Relaxed surfaces of MgAgSb (F-43m)

Miller indices refer to the conventional cell with roughly a = 6.7 Å. A slab's termination, or an adsorbate's site, needn't be the most stable one. Unless it was free, the lattice is the bulk crystal's, which may come from another functional.

A (111) slab (4 Ag, 4 Mg and 4 Sb atoms), relaxed in r2SCAN with the first 6 atoms held:
12
Lattice="4.7088 0 0 -2.3544 4.078 0 0 0 27.8567" pbc="T T F"
Mg 2.354 1.359 11.045
Sb 0 0 12.006
Ag 0 2.719 12.967
Mg 0 0 14.89
Sb 0 2.719 15.851
Ag 2.354 1.359 16.812
Mg 0 2.719 7.798
Sb 2.354 1.359 7.974
Ag 0 0 9.243
Mg 0 2.719 18.696
Ag 0 0 19.611
Sb 2.354 1.359 19.856

A (110) slab (7 Ag, 7 Mg and 7 Sb atoms), relaxed in r2SCAN with the first 9 atoms held:
21
Lattice="4.7088 0 0 0 6.6593 0 0 0 28.5265" pbc="T T F"
Ag 0 0 11.909
Sb 2.354 1.665 11.909
Mg 0 3.33 11.909
Mg 2.354 0 14.263
Ag 2.354 3.33 14.263
Sb 0 4.994 14.263
Ag 0 0 16.618
Sb 2.354 1.665 16.618
Mg 0 3.33 16.618
Sb 2.354 1.638 6.887
Ag 0 0.257 7.619
Mg 0 3.062 7.571
Mg 2.354 0.085 9.436
Ag 2.354 3.171 9.394
Sb 0 4.993 9.581
Sb 0 4.993 18.946
Mg 2.354 0.085 19.091
Ag 2.354 3.171 19.133
Ag 0 0.257 20.908
Mg 0 3.062 20.956
Sb 2.354 1.638 21.64

A (331) slab (10 Ag, 10 Mg and 10 Sb atoms), relaxed in r2SCAN with the first 12 atoms held:
30
Lattice="4.7088 0 0 2.3544 10.2627 0 0 0 28.9136" pbc="T T F"
Mg 4.709 4.321 11.783
Sb 2.354 2.701 12.165
Ag 4.709 1.08 12.547
Mg 2.354 8.102 13.311
Sb 4.709 6.482 13.693
Ag 2.354 4.861 14.075
Mg 2.354 1.62 14.839
Sb 0 0 15.221
Ag 4.709 8.642 15.603
Mg 4.709 5.401 16.367
Sb 2.354 3.781 16.748
Ag 4.709 2.161 17.13
Sb 2.354 1.53 7.252
Mg 4.709 3.049 7.616
Ag 4.709 0.329 8.261
Sb 4.709 5.416 9.028
Mg 2.354 6.806 9.242
Ag 2.354 3.494 9.423
Mg 2.354 0.621 10.098
Sb 2.354 9.212 10.625
Ag 4.709 7.617 11.121
Mg 2.354 9.208 17.899
Sb 4.709 7.552 18.233
Ag 2.354 5.849 18.866
Ag 4.709 10.056 19.443
Mg 2.354 2.822 19.499
Sb 4.709 1.062 19.886
Mg 4.709 6.177 20.665
Ag 4.709 3.447 21.172
Sb 2.354 4.942 21.622

A (311) slab (16 Ag, 16 Mg and 16 Sb atoms), relaxed in r2SCAN with the first 22 atoms held:
48
Lattice="8.156 0 0 2.7187 9.0168 0 0 0 30.4629" pbc="T T F"
Ag 5.437 3.279 12.22
Ag 6.797 7.787 12.22
Sb 2.719 4.099 12.722
Sb 4.078 8.607 12.722
Mg 6.797 0.41 13.224
Mg 8.156 4.918 13.224
Ag 1.359 2.049 14.228
Ag 2.719 6.558 14.228
Sb 6.797 2.869 14.729
Sb 8.156 7.377 14.729
Mg 4.078 3.689 15.231
Mg 5.437 8.197 15.231
Ag 5.437 0.82 16.235
Ag 6.797 5.328 16.235
Sb 2.719 1.639 16.737
Sb 4.078 6.148 16.737
Mg 8.156 2.459 17.239
Mg 9.515 6.967 17.239
Ag 2.719 4.099 18.243
Ag 4.078 8.607 18.243
Sb 6.797 0.41 18.745
Sb 8.156 4.918 18.745
Mg 2.302 4.382 8.072
Sb 3.009 7.002 8.33
Sb 1.248 1.877 8.499
Ag 4.074 2.291 8.612
Ag 4.913 4.922 8.622
Mg 6.764 2.854 9.061
Mg 8.739 7.128 9.732
Ag 8.168 0.054 10.292
Ag 9.089 3.855 10.546
Sb 5.403 0.783 10.661
Sb 6.751 5.381 10.692
Mg 3.908 6.223 11.032
Mg 2.652 1.586 11.101
Mg 5.412 5.847 19.153
Mg 4.091 1.231 19.272
Ag 7.036 2.757 20.337
Ag 8.165 7.389 20.364
Sb 4.312 3.725 20.791
Sb 5.415 8.204 20.818
Mg 1.564 4.474 21.268
Mg 7.867 0.075 21.54
Ag 2.33 1.812 21.661
Ag 3.593 6.328 21.705
Mg 6.93 5.21 22.018
Sb 8.155 2.632 22.889
Sb 9.293 6.859 22.874
